Relaxed structures: P63/mmc BN(0001) on I4/mmm Bi2O2Se(112)

14 cells of BN(0001) on 2 of Bi2O2Se(112), with [10-10] along [3-1-1]; the film is strained by +1.6% and −4.5% in the plane and −0.3% along its normal. The learned potential PET-MAD placed the film on the substrate, for up to three pairs of terminations. DFT then relaxed up to 6 Å on each side of the interface, with the rest of the substrate held and the rest of the film rigid, and the same atoms of each slab alone.

The interface (84 B, 36 Bi, 84 N, 36 O and 18 Se atoms), relaxed in r2SCAN+rVV10:
258
Lattice="5.4935 6.7008 0 -5.4935 6.7008 0 0 0 53.76" pbc="T T F"
Bi -2.749 7.505 6.859
Bi 2.745 7.505 6.859
Se -0.007 2.231 7.219
O -4.059 5.794 7.197
O -1.439 5.794 7.196
O 1.435 5.794 7.197
O 4.054 5.794 7.196
Se -0.007 8.931 7.219
Bi -2.75 4.15 7.831
Bi 2.744 4.15 7.831
Bi -0.002 6.309 8.782
Bi -0.002 13.009 8.782
O -1.4 4.517 9.599
O 1.396 4.517 9.601
Se -2.748 7.884 9.584
Se 2.746 7.884 9.584
O -1.4 11.218 9.599
O 1.396 11.218 9.601
Bi 0.001 2.854 10.285
Bi 0.001 9.555 10.285
Bi -2.747 5.118 11.38
Bi 2.747 5.119 11.38
Se 0 0.055 12.116
O -1.373 3.405 12.116
O 1.373 3.405 12.116
Se 0 6.756 12.116
O -1.373 10.106 12.116
O 1.373 10.106 12.116
Bi -2.747 8.393 12.852
Bi 2.747 8.393 12.852
Bi 0 3.993 13.886
Bi 0 10.693 13.886
O -1.373 2.279 14.622
O 1.373 2.279 14.622
Se -2.747 5.63 14.622
Se 2.747 5.63 14.622
O -1.373 8.98 14.622
O 1.373 8.98 14.622
Bi 0 0.566 15.357
Bi 0 7.267 15.357
Bi -2.747 9.567 16.391
Bi 2.747 9.568 16.391
Se 0 4.504 17.127
O -4.12 7.854 17.127
O -1.373 7.854 17.127
O 1.373 7.854 17.127
O 4.12 7.854 17.127
Se 0 11.204 17.127
Bi -2.747 6.141 17.863
Bi 2.747 6.141 17.863
Bi 0 1.741 18.897
Bi 0 8.441 18.897
Se -2.747 3.378 19.632
Se 2.747 3.378 19.632
O -4.12 6.728 19.632
O -1.373 6.728 19.632
O 1.373 6.728 19.632
O 4.12 6.728 19.632
Bi 0 5.015 20.368
Bi 0 11.716 20.368
Bi -2.747 7.316 21.402
Bi 2.747 7.316 21.402
Se 0 2.252 22.138
O -4.12 5.602 22.138
O -1.373 5.602 22.138
O 1.373 5.602 22.138
O 4.12 5.602 22.138
Se 0 8.953 22.138
Bi -2.745 3.942 22.834
Bi 2.746 3.941 22.84
Bi 0.001 6.163 23.999
Bi 0.001 12.864 23.992
Se -2.746 7.788 24.639
Se 2.75 7.797 24.65
O -1.404 4.49 24.663
O 1.4 4.486 24.667
O -1.391 11.185 24.662
O 1.4 11.183 24.661
Bi 0 2.723 25.469
Bi 0.001 9.429 25.454
Bi 2.751 4.843 26.433
Bi -2.749 4.851 26.429
Se -0.004 0.055 27.027
Se 0.013 6.737 27.024
O -1.434 3.211 27.073
O 1.436 3.197 27.079
O -1.425 9.898 27.073
O 1.43 9.906 27.068
Bi -2.737 8.181 27.348
Bi 2.742 8.195 27.358
N 2.838 4.561 30.332
B 1.911 3.465 30.378
N 0.487 3.603 30.39
B -2.401 3.942 30.381
B -0.044 4.899 30.394
N -1.477 5.039 30.374
B -4.365 5.376 30.406
N -3.046 8.868 30.449
B 0.736 9.688 30.405
N -0.692 9.823 30.414
N 1.664 10.781 30.35
B -1.22 11.122 30.373
N -0.299 12.219 30.441
B -0.433 2.507 30.455
N -1.867 2.645 30.451
B 2.308 5.855 30.458
N 0.882 5.993 30.486
B -2.006 6.332 30.462
N -3.436 6.472 30.468
B 4.665 6.811 30.51
N 3.233 6.951 30.543
B 0.348 7.287 30.503
N -1.084 7.43 30.529
B -3.975 7.766 30.51
B 2.699 8.25 30.533
N 1.269 8.393 30.497
B -1.609 8.728 30.48
N 0.093 1.21 30.552
B 0.053 1.28 33.728
N -0.48 2.577 33.72
B -1.909 2.717 33.718
N 1.876 3.534 33.701
B 0.445 3.673 33.71
N -2.442 4.013 33.702
B 2.802 4.63 33.71
N -0.088 4.968 33.712
B -1.517 5.111 33.712
N -4.402 5.447 33.71
N 2.269 5.926 33.727
B 0.838 6.064 33.726
N -2.049 6.406 33.724
B -3.479 6.545 33.722
N 4.622 6.883 33.737
B 3.192 7.023 33.734
N 0.307 7.361 33.735
B -1.123 7.502 33.727
N -4.011 7.842 33.728
N 2.662 8.32 33.731
B 1.232 8.458 33.727
N -1.658 8.797 33.714
B -3.087 8.938 33.715
N 0.698 9.753 33.705
B -0.732 9.893 33.704
B 1.621 10.852 33.705
N -1.262 11.19 33.7
B -0.338 12.287 33.714
N 0.105 1.171 36.982
B -0.427 2.467 36.982
N -1.857 2.607 36.982
B 1.927 3.425 36.982
N 0.497 3.564 36.982
B -2.389 3.903 36.982
N 2.851 4.522 36.982
B -0.035 4.86 36.982
N -1.465 5 36.982
B -4.351 5.339 36.982
B 2.319 5.818 36.982
N 0.889 5.958 36.982
B -1.997 6.296 36.982
N -3.427 6.436 36.982
B 4.674 6.775 36.982
N 3.244 6.915 36.982
B 0.358 7.253 36.982
N -1.072 7.393 36.982
B -3.959 7.732 36.982
B 2.712 8.211 36.982
N 1.282 8.351 36.982
B -1.605 8.689 36.982
N -3.034 8.829 36.982
B 0.75 9.647 36.982
N -0.68 9.787 36.982
N 1.674 10.744 36.982
B -1.212 11.083 36.982
N -0.288 12.18 36.982
B 0.098 1.172 40.21
N -0.434 2.468 40.21
B -1.864 2.608 40.21
N 1.92 3.426 40.21
B 0.49 3.565 40.21
N -2.396 3.904 40.21
B 2.844 4.522 40.21
N -0.042 4.861 40.21
B -1.472 5.001 40.21
N -4.358 5.34 40.21
N 2.313 5.819 40.21
B 0.882 5.958 40.21
N -2.004 6.297 40.21
B -3.434 6.437 40.21
N 4.667 6.776 40.21
B 3.237 6.915 40.21
N 0.351 7.255 40.21
B -1.08 7.394 40.21
N -3.966 7.733 40.21
N 2.705 8.212 40.21
B 1.275 8.351 40.21
N -1.611 8.691 40.21
B -3.042 8.83 40.21
N 0.743 9.648 40.21
B -0.687 9.787 40.21
B 1.667 10.745 40.21
N -1.219 11.084 40.21
B -0.295 12.18 40.21
N 0.12 1.144 43.516
B -0.412 2.44 43.515
N -1.842 2.58 43.516
B 1.942 3.398 43.515
N 0.512 3.537 43.516
B -2.374 3.876 43.515
N 2.867 4.495 43.516
B -0.02 4.833 43.515
N -1.45 4.973 43.516
B -4.336 5.312 43.515
B 2.335 5.791 43.515
N 0.905 5.931 43.516
B -1.982 6.269 43.515
N -3.412 6.409 43.516
B 4.689 6.748 43.515
N 3.259 6.888 43.516
B 0.373 7.227 43.515
N -1.057 7.367 43.516
B -3.944 7.705 43.515
B 2.727 8.184 43.515
N 1.297 8.324 43.516
B -1.589 8.662 43.515
N -3.019 8.802 43.516
B 0.765 9.62 43.515
N -0.665 9.76 43.516
N 1.689 10.717 43.516
B -1.197 11.056 43.515
N -0.273 12.153 43.516
B 0.095 1.202 46.846
N -0.437 2.498 46.844
B -1.867 2.638 46.846
N 1.917 3.455 46.844
B 0.487 3.595 46.846
N -2.399 3.934 46.844
B 2.841 4.553 46.846
N -0.045 4.891 46.844
B -1.475 5.031 46.846
N -4.361 5.37 46.844
N 2.309 5.848 46.844
B 0.879 5.989 46.846
N -2.007 6.327 46.844
B -3.437 6.467 46.846
N 4.664 6.806 46.844
B 3.234 6.946 46.846
N 0.347 7.284 46.844
B -1.083 7.424 46.846
N -3.969 7.763 46.844
N 2.702 8.242 46.844
B 1.272 8.382 46.846
N -1.615 8.72 46.844
B -3.045 8.86 46.846
N 0.74 9.677 46.844
B -0.69 9.818 46.846
B 1.664 10.775 46.846
N -1.222 11.113 46.844
B -0.298 12.211 46.846

The strained slab of P63/mmc BN(0001) alone (84 B and 84 N atoms), relaxed in r2SCAN+rVV10:
168
Lattice="5.4935 6.7008 0 -5.4935 6.7008 0 0 0 30.24" pbc="T T F"
N 0.104 1.164 6.891
B -0.428 2.459 6.91
N -1.858 2.6 6.923
B 1.926 3.417 6.888
N 0.496 3.557 6.915
B -2.39 3.895 6.902
N 2.85 4.514 6.889
B -0.036 4.853 6.915
N -1.466 4.993 6.907
B -4.352 5.331 6.863
B 2.319 5.81 6.909
N 0.888 5.95 6.923
B -1.997 6.289 6.879
N -3.428 6.429 6.862
B 4.673 6.767 6.888
N 3.243 6.907 6.916
B 0.357 7.246 6.903
N -1.073 7.386 6.881
B -3.96 7.725 6.868
B 2.711 8.203 6.916
N 1.281 8.343 6.908
B -1.605 8.682 6.864
N -3.035 8.822 6.866
B 0.749 9.639 6.879
N -0.681 9.779 6.862
N 1.674 10.736 6.88
B -1.213 11.075 6.868
N -0.289 12.172 6.866
B 0.072 1.227 10.207
N -0.46 2.523 10.21
B -1.89 2.663 10.21
N 1.894 3.48 10.206
B 0.464 3.62 10.21
N -2.422 3.958 10.205
B 2.819 4.577 10.207
N -0.068 4.916 10.21
B -1.498 5.056 10.205
N -4.384 5.394 10.196
N 2.287 5.873 10.211
B 0.857 6.013 10.21
N -2.03 6.352 10.199
B -3.46 6.492 10.198
N 4.641 6.83 10.206
B 3.211 6.97 10.21
N 0.325 7.309 10.205
B -1.105 7.449 10.2
N -3.992 7.788 10.2
N 2.679 8.266 10.21
B 1.249 8.406 10.205
N -1.637 8.745 10.196
B -3.067 8.885 10.201
N 0.717 9.702 10.199
B -0.713 9.842 10.199
B 1.642 10.799 10.2
N -1.245 11.138 10.2
B -0.32 12.235 10.201
N 0.083 1.194 13.514
B -0.449 2.49 13.514
N -1.879 2.63 13.514
B 1.905 3.447 13.514
N 0.475 3.587 13.514
B -2.411 3.926 13.514
N 2.83 4.544 13.514
B -0.057 4.883 13.514
N -1.487 5.023 13.514
B -4.373 5.361 13.514
B 2.298 5.84 13.514
N 0.868 5.98 13.514
B -2.019 6.319 13.514
N -3.449 6.459 13.514
B 4.652 6.797 13.514
N 3.222 6.937 13.514
B 0.336 7.276 13.514
N -1.094 7.416 13.514
B -3.981 7.755 13.514
B 2.69 8.233 13.514
N 1.26 8.373 13.514
B -1.626 8.712 13.514
N -3.056 8.852 13.514
B 0.728 9.669 13.514
N -0.702 9.809 13.514
N 1.652 10.766 13.514
B -1.234 11.105 13.514
N -0.309 12.202 13.514
B 0.076 1.194 16.742
N -0.456 2.491 16.742
B -1.886 2.63 16.742
N 1.898 3.448 16.742
B 0.468 3.588 16.742
N -2.418 3.927 16.742
B 2.823 4.545 16.742
N -0.064 4.884 16.742
B -1.494 5.024 16.742
N -4.38 5.363 16.742
N 2.291 5.841 16.742
B 0.861 5.981 16.742
N -2.026 6.32 16.742
B -3.456 6.459 16.742
N 4.645 6.798 16.742
B 3.215 6.938 16.742
N 0.329 7.277 16.742
B -1.101 7.417 16.742
N -3.987 7.756 16.742
N 2.683 8.234 16.742
B 1.253 8.374 16.742
N -1.633 8.713 16.742
B -3.063 8.852 16.742
N 0.721 9.67 16.742
B -0.709 9.81 16.742
B 1.645 10.767 16.742
N -1.241 11.106 16.742
B -0.317 12.203 16.742
N 0.098 1.167 20.048
B -0.434 2.463 20.047
N -1.864 2.603 20.048
B 1.92 3.42 20.047
N 0.49 3.56 20.048
B -2.396 3.899 20.047
N 2.845 4.517 20.048
B -0.042 4.856 20.047
N -1.471 4.996 20.048
B -4.358 5.335 20.047
B 2.313 5.813 20.047
N 0.883 5.953 20.048
B -2.004 6.292 20.047
N -3.433 6.432 20.048
B 4.667 6.771 20.047
N 3.237 6.91 20.048
B 0.351 7.249 20.047
N -1.079 7.389 20.048
B -3.966 7.728 20.047
B 2.705 8.206 20.047
N 1.275 8.346 20.048
B -1.611 8.685 20.047
N -3.041 8.825 20.048
B 0.743 9.642 20.047
N -0.687 9.782 20.048
N 1.668 10.739 20.048
B -1.219 11.078 20.047
N -0.294 12.175 20.048
B 0.073 1.225 23.378
N -0.459 2.521 23.376
B -1.889 2.661 23.378
N 1.895 3.478 23.376
B 0.465 3.618 23.378
N -2.421 3.956 23.376
B 2.82 4.575 23.378
N -0.067 4.914 23.376
B -1.497 5.054 23.378
N -4.383 5.392 23.376
N 2.288 5.871 23.376
B 0.857 6.011 23.378
N -2.029 6.349 23.376
B -3.459 6.49 23.378
N 4.642 6.828 23.376
B 3.212 6.968 23.378
N 0.326 7.307 23.376
B -1.104 7.447 23.378
N -3.991 7.785 23.376
N 2.68 8.264 23.376
B 1.25 8.404 23.378
N -1.636 8.743 23.376
B -3.066 8.883 23.378
N 0.718 9.7 23.376
B -0.712 9.84 23.378
B 1.642 10.797 23.378
N -1.244 11.136 23.376
B -0.32 12.233 23.378
